Relaxed crystal structures

AuZn4 (I4/m), relaxed in r2SCAN+rVV10:
{"group": "I4/m", "cell": {"a": 6.153, "c": 3.805}, "sites": [["Au", "2a", 0, 0, 0], ["Zn", "8h", 0.1941, 0.4019, 0]]}

CdGa4 (I4/m), relaxed in r2SCAN+rVV10:
{"group": "I4/m", "cell": {"a": 6.517, "c": 4.344}, "sites": [["Cd", "2a", 0, 0, 0], ["Ga", "8h", 0.1981, 0.4066, 0]]}

Li4Sn (I4/m), relaxed in r2SCAN+rVV10:
{"group": "I4/m", "cell": {"a": 6.291, "c": 4.562}, "sites": [["Sn", "2a", 0, 0, 0], ["Li", "8h", 0.2194, 0.3917, 0]]}

Li4Sn (C2/m), relaxed in r2SCAN+rVV10:
{"group": "I2/m", "cell": {"a": 7.094, "b": 4.711, "c": 5.395, "beta": 99.14}, "sites": [["Sn", "2a", 0, 0, 0], ["Li", "4i", 0.2067, 0, 0.5896], ["Li", "4i", 0.3907, 0, 0.2193]]}

Li4Sn (I4/m), relaxed in LDA:
{"group": "I4/m", "cell": {"a": 6.145, "c": 4.436}, "sites": [["Sn", "2a", 0, 0, 0], ["Li", "8h", 0.2175, 0.3937, 0]]}

Li4Pb (I4/m), relaxed in r2SCAN+rVV10:
{"group": "I4/m", "cell": {"a": 6.368, "c": 4.601}, "sites": [["Pb", "2a", 0, 0, 0], ["Li", "8h", 0.2174, 0.3916, 0]]}

Li4Sb (I4/m), relaxed in r2SCAN+rVV10:
{"group": "I4/m", "cell": {"a": 6.369, "c": 4.417}, "sites": [["Sb", "2a", 0, 0, 0], ["Li", "8h", 0.2116, 0.3876, 0]]}

Li4Au (I4/m), relaxed in r2SCAN+rVV10:
{"group": "I4/m", "cell": {"a": 6.178, "c": 4.136}, "sites": [["Au", "2a", 0, 0, 0], ["Li", "8h", 0.2132, 0.3908, 0]]}

PdCd4 (I4/m), relaxed in r2SCAN+rVV10:
{"group": "I4/m", "cell": {"a": 6.743, "c": 4.099}, "sites": [["Pd", "2a", 0, 0, 0], ["Cd", "8h", 0.2077, 0.3986, 0]]}

AuCd4 (I4/m), relaxed in r2SCAN+rVV10:
{"group": "I4/m", "cell": {"a": 6.798, "c": 4.244}, "sites": [["Au", "2a", 0, 0, 0], ["Cd", "8h", 0.2029, 0.3985, 0]]}

Li4Ge (I4/m), relaxed in r2SCAN+rVV10:
{"group": "I4/m", "cell": {"a": 5.99, "c": 4.332}, "sites": [["Ge", "2a", 0, 0, 0], ["Li", "8h", 0.2216, 0.3836, 0]]}

Li4Sn (P213), relaxed in r2SCAN+rVV10:
{"group": "P2_13", "cell": {"a": 7.219}, "sites": [["Li", "4a", 0.3089, 0.3089, 0.3089], ["Li", "12b", 0.066, 0.6281, 0.198], ["Sn", "4a", 0.9523, 0.9523, 0.9523]]}

Li4Sn (R-3m), relaxed in r2SCAN+rVV10:
{"group": "R-3m", "cell": {"a": 4.723, "c": 13.817}, "sites": [["Li", "6c", 0, 0, 0.2057], ["Li", "6c", 0, 0, 0.3904], ["Sn", "3a", 0, 0, 0]]}
